Relaxed structures: Ge4Sb2Te7

One point defect at a time was put into Ge4Sb2Te7: Ge vacancy (site 2 of 2); Te-on-Sb antisite; Te vacancy (site 2 of 4). The perfect cell has 52 atoms. Its lattice was held, and the atoms relaxed.

A neutral Ge vacancy (site 2 of 2) in Ge4Sb2Te7 (R-3m), 52-atom cell, relaxed in r2SCAN+rVV10 (our DFT code):
{"group": "R3m", "cell": {"a": 8.46, "c": 72.494}, "sites": [["Ge", "3a", 0, 0, 0.4318], ["Ge", "3a", 0, 0, 0.5658], ["Ge", "3a", 0, 0, 0.8135], ["Ge", "9b", 0.001, 0.5005, 0.4291], ["Ge", "9b", 0.0024, 0.5012, 0.5719], ["Ge", "9b", 0.0027, 0.5014, 0.1911], ["Ge", "9b", 0.004, 0.502, 0.8105], ["Sb", "3a", 0, 0, 0.0462], ["Sb", "3a", 0, 0, 0.9526], ["Sb", "9b", 0.0002, 0.5001, 0.0442], ["Sb", "9b", 0.0017, 0.5008, 0.9564], ["Te", "3a", 0, 0, 0.1192], ["Te", "3a", 0, 0, 0.2604], ["Te", "3a", 0, 0, 0.3536], ["Te", "3a", 0, 0, 0.4994], ["Te", "3a", 0, 0, 0.6462], ["Te", "3a", 0, 0, 0.7388], ["Te", "3a", 0, 0, 0.8799], ["Te", "9b", 0.0002, 0.5001, 0.4999], ["Te", "9b", 0.0009, 0.5004, 0.2604], ["Te", "9b", 0.0012, 0.5006, 0.119], ["Te", "9b", 0.0047, 0.5024, 0.6456], ["Te", "9b", 0.1667, 0.3335, 0.2129], ["Te", "9b", 0.1668, 0.3336, 0.0722], ["Te", "9b", 0.1679, 0.3358, 0.6875]]}

A neutral Ge vacancy (site 2 of 2) in Ge4Sb2Te7 (R-3m), 52-atom cell, relaxed in rVV10 (our DFT code):
{"group": "R3m", "cell": {"a": 8.678, "c": 73.269}, "sites": [["Ge", "3a", 0, 0, 0.1876], ["Ge", "3a", 0, 0, 0.4332], ["Ge", "3a", 0, 0, 0.5706], ["Ge", "9b", 0.1677, 0.3354, 0.7592], ["Ge", "9b", 0.1679, 0.3358, 0.1406], ["Ge", "9b", 0.168, 0.3359, 0.9044], ["Ge", "9b", 0.1691, 0.3381, 0.5219], ["Sb", "3a", 0, 0, 0.045], ["Sb", "3a", 0, 0, 0.9567], ["Sb", "9b", 0.167, 0.334, 0.3745], ["Sb", "9b", 0.1672, 0.3344, 0.2907], ["Te", "3a", 0, 0, 0.1197], ["Te", "3a", 0, 0, 0.264], ["Te", "3a", 0, 0, 0.3513], ["Te", "3a", 0, 0, 0.5013], ["Te", "3a", 0, 0, 0.6484], ["Te", "3a", 0, 0, 0.7381], ["Te", "3a", 0, 0, 0.8827], ["Te", "9b", 0.0005, 0.5002, 0.5008], ["Te", "9b", 0.0012, 0.5006, 0.6483], ["Te", "9b", 0.1667, 0.3335, 0.0714], ["Te", "9b", 0.1668, 0.3335, 0.5973], ["Te", "9b", 0.1668, 0.3335, 0.4533], ["Te", "9b", 0.167, 0.3339, 0.2162], ["Te", "9b", 0.1687, 0.3375, 0.6855]]}

A neutral Ge vacancy (site 2 of 2) in Ge4Sb2Te7 (R-3m), 52-atom cell, relaxed in LDA (CP2K):
{"group": "R3m", "cell": {"a": 8.399, "c": 70.956}, "sites": [["Ge", "3a", 0, 0, 0.1871], ["Ge", "3a", 0, 0, 0.4332], ["Ge", "3a", 0, 0, 0.5695], ["Ge", "9b", 0.1675, 0.3349, 0.761], ["Ge", "9b", 0.1675, 0.335, 0.1421], ["Ge", "9b", 0.1676, 0.3352, 0.9045], ["Ge", "9b", 0.1681, 0.3363, 0.523], ["Sb", "3a", 0, 0, 0.0459], ["Sb", "3a", 0, 0, 0.9553], ["Sb", "9b", 0.1669, 0.3338, 0.376], ["Sb", "9b", 0.1673, 0.3346, 0.29], ["Te", "3a", 0, 0, 0.1197], ["Te", "3a", 0, 0, 0.2619], ["Te", "3a", 0, 0, 0.352], ["Te", "3a", 0, 0, 0.5005], ["Te", "3a", 0, 0, 0.6481], ["Te", "3a", 0, 0, 0.7389], ["Te", "3a", 0, 0, 0.8812], ["Te", "9b", 0.0009, 0.5005, 0.2618], ["Te", "9b", 0.0023, 0.5012, 0.6476], ["Te", "9b", 0.1668, 0.3337, 0.8334], ["Te", "9b", 0.1669, 0.3338, 0.2146], ["Te", "9b", 0.1672, 0.3343, 0.4534], ["Te", "9b", 0.168, 0.336, 0.0723], ["Te", "9b", 0.1694, 0.3387, 0.686]]}

A neutral Te-on-Sb antisite in Ge4Sb2Te7 (R-3m), 52-atom cell, relaxed in r2SCAN+rVV10 (our DFT code):
{"group": "R3m", "cell": {"a": 8.46, "c": 72.494}, "sites": [["Ge", "3a", 0, 0, 0.1886], ["Ge", "3a", 0, 0, 0.43], ["Ge", "3a", 0, 0, 0.569], ["Ge", "3a", 0, 0, 0.809], ["Ge", "9b", 0, 0.5, 0.191], ["Ge", "9b", 0.0003, 0.5002, 0.8102], ["Ge", "9b", 0.0004, 0.5002, 0.5718], ["Ge", "9b", 0.1671, 0.3342, 0.7625], ["Sb", "3a", 0, 0, 0.954], ["Sb", "9b", 0.167, 0.334, 0.2893], ["Sb", "9b", 0.1679, 0.3358, 0.3778], ["Te", "3a", 0, 0, 0.047], ["Te", "3a", 0, 0, 0.1193], ["Te", "3a", 0, 0, 0.2604], ["Te", "3a", 0, 0, 0.3544], ["Te", "3a", 0, 0, 0.4994], ["Te", "3a", 0, 0, 0.6464], ["Te", "3a", 0, 0, 0.7393], ["Te", "3a", 0, 0, 0.8798], ["Te", "9b", 0.0001, 0.5, 0.2602], ["Te", "9b", 0.0019, 0.501, 0.6454], ["Te", "9b", 0.0053, 0.5027, 0.3543], ["Te", "9b", 0.1675, 0.3349, 0.4527], ["Te", "9b", 0.1675, 0.335, 0.2133], ["Te", "9b", 0.1676, 0.3353, 0.8329], ["Te", "9b", 0.1687, 0.3374, 0.073]]}

A neutral Te-on-Sb antisite in Ge4Sb2Te7 (R-3m), 52-atom cell, relaxed in rVV10 (our DFT code):
{"group": "R3m", "cell": {"a": 8.678, "c": 73.269}, "sites": [["Ge", "3a", 0, 0, 0.1938], ["Ge", "3a", 0, 0, 0.4304], ["Ge", "3a", 0, 0, 0.5752], ["Ge", "3a", 0, 0, 0.8123], ["Ge", "9b", 0.0002, 0.5001, 0.8077], ["Ge", "9b", 0.0006, 0.5003, 0.189], ["Ge", "9b", 0.1671, 0.3342, 0.9037], ["Ge", "9b", 0.1674, 0.3349, 0.7598], ["Sb", "3a", 0, 0, 0.044], ["Sb", "9b", 0.1678, 0.3356, 0.3756], ["Sb", "9b", 0.1678, 0.3357, 0.2888], ["Te", "3a", 0, 0, 0.1194], ["Te", "3a", 0, 0, 0.2621], ["Te", "3a", 0, 0, 0.3525], ["Te", "3a", 0, 0, 0.5007], ["Te", "3a", 0, 0, 0.6465], ["Te", "3a", 0, 0, 0.7383], ["Te", "3a", 0, 0, 0.8818], ["Te", "3a", 0, 0, 0.9617], ["Te", "9b", 0.0007, 0.5004, 0.7381], ["Te", "9b", 0.0018, 0.5009, 0.8816], ["Te", "9b", 0.0023, 0.5011, 0.5004], ["Te", "9b", 0.0024, 0.5012, 0.1192], ["Te", "9b", 0.1669, 0.3338, 0.596], ["Te", "9b", 0.1674, 0.3348, 0.686], ["Te", "9b", 0.1777, 0.3554, 0.9812]]}

A neutral Te-on-Sb antisite in Ge4Sb2Te7 (R-3m), 52-atom cell, relaxed in LDA (CP2K):
{"group": "R3m", "cell": {"a": 8.399, "c": 70.956}, "sites": [["Ge", "3a", 0, 0, 0.0707], ["Ge", "3a", 0, 0, 0.3099], ["Ge", "3a", 0, 0, 0.6906], ["Ge", "3a", 0, 0, 0.9289], ["Ge", "9b", 0.0002, 0.5001, 0.0714], ["Ge", "9b", 0.001, 0.5005, 0.3089], ["Ge", "9b", 0.0015, 0.5008, 0.9277], ["Ge", "9b", 0.1667, 0.3335, 0.0234], ["Sb", "3a", 0, 0, 0.5439], ["Sb", "9b", 0.0014, 0.5007, 0.4567], ["Sb", "9b", 0.0025, 0.5012, 0.5428], ["Te", "3a", 0, 0, 0.0008], ["Te", "3a", 0, 0, 0.1476], ["Te", "3a", 0, 0, 0.2386], ["Te", "3a", 0, 0, 0.3814], ["Te", "3a", 0, 0, 0.455], ["Te", "3a", 0, 0, 0.6198], ["Te", "3a", 0, 0, 0.7618], ["Te", "3a", 0, 0, 0.8508], ["Te", "9b", 0.0002, 0.5001, 0.6196], ["Te", "9b", 0.0006, 0.5003, 0.0005], ["Te", "9b", 0.0011, 0.5006, 0.3813], ["Te", "9b", 0.0046, 0.5023, 0.7616], ["Te", "9b", 0.1668, 0.3337, 0.5723], ["Te", "9b", 0.1672, 0.3344, 0.1859], ["Te", "9b", 0.1685, 0.337, 0.4814]]}

A neutral Te vacancy (site 2 of 4) in Ge4Sb2Te7 (R-3m), 52-atom cell, relaxed in r2SCAN+rVV10 (our DFT code):
{"group": "R3m", "cell": {"a": 8.46, "c": 72.494}, "sites": [["Ge", "3a", 0, 0, 0.1919], ["Ge", "3a", 0, 0, 0.4279], ["Ge", "3a", 0, 0, 0.5735], ["Ge", "3a", 0, 0, 0.8101], ["Ge", "9b", 0.0051, 0.5026, 0.5708], ["Ge", "9b", 0.0101, 0.505, 0.1899], ["Ge", "9b", 0.0152, 0.5076, 0.8093], ["Ge", "9b", 0.0187, 0.5094, 0.4288], ["Sb", "3a", 0, 0, 0.0429], ["Sb", "3a", 0, 0, 0.9579], ["Sb", "9b", 0.0031, 0.5015, 0.9555], ["Sb", "9b", 0.0316, 0.5158, 0.0443], ["Te", "3a", 0, 0, 0.1195], ["Te", "3a", 0, 0, 0.2605], ["Te", "3a", 0, 0, 0.5001], ["Te", "3a", 0, 0, 0.6453], ["Te", "3a", 0, 0, 0.738], ["Te", "3a", 0, 0, 0.8806], ["Te", "9b", 0.0003, 0.5001, 0.7393], ["Te", "9b", 0.0012, 0.5006, 0.8802], ["Te", "9b", 0.0013, 0.5006, 0.4996], ["Te", "9b", 0.0074, 0.5037, 0.3552], ["Te", "9b", 0.1674, 0.3348, 0.4524], ["Te", "9b", 0.1676, 0.3351, 0.5943], ["Te", "9b", 0.1698, 0.3397, 0.9799]]}

A neutral Te vacancy (site 2 of 4) in Ge4Sb2Te7 (R-3m), 52-atom cell, relaxed in rVV10 (our DFT code):
{"group": "R3m", "cell": {"a": 8.678, "c": 73.269}, "sites": [["Ge", "3a", 0, 0, 0.1919], ["Ge", "3a", 0, 0, 0.4265], ["Ge", "3a", 0, 0, 0.5747], ["Ge", "3a", 0, 0, 0.8092], ["Ge", "9b", 0.1683, 0.3366, 0.7599], ["Ge", "9b", 0.1697, 0.3393, 0.1414], ["Ge", "9b", 0.1714, 0.3428, 0.5228], ["Ge", "9b", 0.1727, 0.3454, 0.9044], ["Sb", "3a", 0, 0, 0.0406], ["Sb", "3a", 0, 0, 0.9601], ["Sb", "9b", 0.1682, 0.3364, 0.3749], ["Sb", "9b", 0.18, 0.36, 0.2902], ["Te", "3a", 0, 0, 0.1195], ["Te", "3a", 0, 0, 0.2649], ["Te", "3a", 0, 0, 0.3523], ["Te", "3a", 0, 0, 0.501], ["Te", "3a", 0, 0, 0.7383], ["Te", "3a", 0, 0, 0.8826], ["Te", "9b", 0.0004, 0.5002, 0.2635], ["Te", "9b", 0.0013, 0.5006, 0.7379], ["Te", "9b", 0.0016, 0.5008, 0.8826], ["Te", "9b", 0.0055, 0.5028, 0.3512], ["Te", "9b", 0.167, 0.3339, 0.4529], ["Te", "9b", 0.1671, 0.3341, 0.8344], ["Te", "9b", 0.1694, 0.3388, 0.981]]}

A neutral Te vacancy (site 2 of 4) in Ge4Sb2Te7 (R-3m), 52-atom cell, relaxed in LDA (CP2K):
{"group": "R3m", "cell": {"a": 8.399, "c": 70.956}, "sites": [["Ge", "3a", 0, 0, 0.1902], ["Ge", "3a", 0, 0, 0.4266], ["Ge", "3a", 0, 0, 0.5723], ["Ge", "3a", 0, 0, 0.8084], ["Ge", "9b", 0.1684, 0.3368, 0.7615], ["Ge", "9b", 0.1701, 0.3401, 0.1428], ["Ge", "9b", 0.172, 0.3439, 0.5239], ["Ge", "9b", 0.1737, 0.3475, 0.905], ["Sb", "3a", 0, 0, 0.0413], ["Sb", "3a", 0, 0, 0.9579], ["Sb", "9b", 0.1681, 0.3363, 0.3764], ["Sb", "9b", 0.1816, 0.3632, 0.2901], ["Te", "3a", 0, 0, 0.1196], ["Te", "3a", 0, 0, 0.2634], ["Te", "3a", 0, 0, 0.3528], ["Te", "3a", 0, 0, 0.5004], ["Te", "3a", 0, 0, 0.739], ["Te", "3a", 0, 0, 0.8814], ["Te", "9b", 0.0002, 0.5001, 0.8815], ["Te", "9b", 0.0018, 0.5009, 0.7385], ["Te", "9b", 0.006, 0.503, 0.3516], ["Te", "9b", 0.1669, 0.3337, 0.4529], ["Te", "9b", 0.1672, 0.3345, 0.8339], ["Te", "9b", 0.1676, 0.3351, 0.595], ["Te", "9b", 0.1697, 0.3394, 0.9802]]}
